Relaxed structures: Fm-3m AgCl(111) on R-3m SrUO4(01-12)

4 cells of AgCl(111) on 2 of SrUO4(01-12), with [1-10] along [20-2-1]; the film is strained by +0.4% and −2.3% in the plane and +1.8% along its normal. The learned potential PET-MAD placed the film on the substrate, for up to three pairs of terminations. DFT then relaxed up to 6 Å on each side of the interface, with the rest of the substrate held and the rest of the film rigid, and the same atoms of each slab alone.

The interface (28 Ag, 28 Cl, 48 O, 12 Sr and 12 U atoms), relaxed in r2SCAN+rVV10:
128
Lattice="3.9047 6.5825 0 -3.9047 6.5825 0 0 0 56" pbc="T T F"
O -1.801 3.246 7.331
O -1.801 9.829 7.331
O 0.012 5.77 7.432
O 0.012 12.352 7.432
Sr -1.921 7.286 8.113
Sr 1.984 7.286 8.113
U 0.004 4.01 8.254
U 0.004 10.593 8.254
O 0.07 2.137 8.88
O 0.07 8.72 8.88
O -1.976 4.958 9.117
O 1.929 4.958 9.117
O -0.022 4.31 10.5
O -0.022 10.893 10.5
O -1.943 7.073 10.676
O 1.962 7.073 10.676
Sr 0 1.925 11.379
U -1.953 5.233 11.366
U 1.951 5.233 11.366
Sr 0 8.508 11.379
O -1.959 3.386 12.047
O 1.946 3.386 12.047
O 0 6.086 12.26
O 0 12.669 12.26
O -1.952 5.555 13.653
O 1.952 5.555 13.653
O 0 1.671 13.869
O 0 8.254 13.869
U 0 6.399 14.545
Sr -1.952 9.691 14.545
Sr 1.952 9.691 14.545
U 0 12.982 14.545
O 0 4.545 15.221
O 0 11.128 15.221
O -1.952 7.244 15.437
O 1.952 7.244 15.437
O 0 0.13 16.83
O 0 6.713 16.83
O -1.952 9.412 17.046
O 1.952 9.412 17.046
Sr 0 4.266 17.722
U -1.952 7.558 17.722
U 1.952 7.558 17.722
Sr 0 10.849 17.722
O -1.952 5.703 18.398
O 1.952 5.703 18.398
O 0 1.82 18.614
O 0 8.402 18.614
O -1.952 7.866 20.017
O 1.952 7.866 20.017
O -0.001 3.99 20.215
O -0.002 10.573 20.215
U 0 2.138 20.895
Sr -1.954 5.465 20.91
Sr 1.951 5.464 20.912
U -0.001 8.72 20.895
O -0.001 0.31 21.625
O -0.001 6.892 21.625
O -1.954 9.625 21.768
O 1.951 9.625 21.766
O 0 2.469 23.131
O -0.003 9.051 23.131
O -1.956 5.218 23.422
O 1.949 5.215 23.426
U -1.955 3.339 23.977
U 1.95 3.338 23.982
Sr -0.002 0.029 24.336
Sr -0.004 6.612 24.334
O 1.95 8.162 24.745
O -1.955 8.165 24.753
O -0.01 4.092 24.973
O -0.002 10.674 24.973
Ag -0.047 2.804 26.79
Ag 0.03 9.384 26.789
Cl -0.018 0.398 27.387
Cl 0.012 6.978 27.385
Cl 1.943 4.016 28.063
Cl -1.963 4.079 28.093
Ag 1.948 6.434 29.237
Ag -1.954 6.51 29.213
Ag -0.02 3.021 29.636
Ag -0.019 9.601 29.636
Cl -1.979 8.438 31.035
Cl 1.926 8.434 31.018
Cl -0.023 5.297 31.088
Cl -0.026 11.878 31.089
Ag -0.025 0.882 32.672
Ag -1.977 4.173 32.672
Ag 1.928 4.173 32.672
Ag -0.025 7.465 32.672
Cl -0.025 3.076 34.289
Cl -1.977 6.368 34.289
Cl 1.928 6.368 34.289
Cl -0.025 9.659 34.289
Ag -0.025 5.271 35.905
Ag -1.977 8.562 35.905
Ag 1.928 8.562 35.905
Ag -0.025 11.853 35.905
Cl -0.025 0.882 37.522
Cl -1.977 4.173 37.522
Cl 1.928 4.173 37.522
Cl -0.025 7.465 37.522
Ag -0.025 3.076 39.138
Ag -1.977 6.368 39.138
Ag 1.928 6.368 39.138
Ag -0.025 9.659 39.138
Cl -0.025 5.271 40.755
Cl -1.977 8.562 40.755
Cl 1.928 8.562 40.755
Cl -0.025 11.853 40.755
Ag -0.025 0.882 42.371
Ag -1.977 4.173 42.371
Ag 1.928 4.173 42.371
Ag -0.025 7.465 42.371
Cl -1.983 6.407 43.906
Cl 1.946 6.386 43.932
Cl -0.074 9.664 44.037
Cl 0.055 3.096 44.092
Ag -0.231 5.16 45.587
Ag 0.053 11.794 45.556
Ag 1.94 8.491 45.686
Ag -1.86 8.943 45.994
Cl 0.047 0.686 47.141
Cl -0.045 7.182 47.079
Cl -2.276 3.957 47.356
Ag 1.913 5.648 47.547
Ag -0.018 3.439 47.909
Cl -1.606 9.985 48.548

The strained slab of Fm-3m AgCl(111) alone (28 Ag and 28 Cl atoms), relaxed in r2SCAN+rVV10:
56
Lattice="3.9047 6.5825 0 -3.9047 6.5825 0 0 0 35.84" pbc="T T F"
Cl -2.491 4.65 6.987
Ag -0.173 4.625 7.578
Ag 1.868 8.992 7.934
Cl 2.113 4.192 8.11
Cl -0.023 0.94 8.306
Cl -0.168 7.402 8.275
Ag -2.132 5.833 9.489
Ag 1.898 6.258 9.742
Ag 0.094 2.931 9.876
Ag -0.226 9.461 9.867
Cl -0.145 5.037 11.326
Cl -0.025 11.61 11.363
Cl -2.042 8.284 11.527
Cl 1.842 8.332 11.463
Ag -0.088 0.65 13.044
Ag -2.041 3.941 13.044
Ag 1.864 3.941 13.044
Ag -0.088 7.232 13.044
Cl -0.088 2.844 14.661
Cl -2.041 6.135 14.661
Cl 1.864 6.135 14.661
Cl -0.088 9.427 14.661
Ag -0.088 5.038 16.277
Ag -2.041 8.33 16.277
Ag 1.864 8.33 16.277
Ag -0.088 11.621 16.277
Cl -0.088 0.65 17.893
Cl -2.041 3.941 17.893
Cl 1.864 3.941 17.893
Cl -0.088 7.232 17.893
Ag -0.088 2.844 19.51
Ag -2.041 6.135 19.51
Ag 1.864 6.135 19.51
Ag -0.088 9.427 19.51
Cl -0.088 5.038 21.126
Cl -2.041 8.33 21.126
Cl 1.864 8.33 21.126
Cl -0.088 11.621 21.126
Ag -0.088 0.65 22.743
Ag -2.041 3.941 22.743
Ag 1.864 3.941 22.743
Ag -0.088 7.232 22.743
Cl -2.046 6.175 24.278
Cl 1.882 6.154 24.303
Cl -0.138 9.431 24.409
Cl -0.009 2.864 24.464
Ag -0.01 11.562 25.927
Ag -0.295 4.928 25.959
Ag 1.876 8.258 26.058
Ag -1.924 8.711 26.366
Cl -0.017 0.454 27.513
Cl -0.109 6.95 27.451
Cl 1.565 10.308 27.728
Ag 1.849 5.416 27.919
Ag -0.081 3.206 28.281
Cl -1.669 9.753 28.92
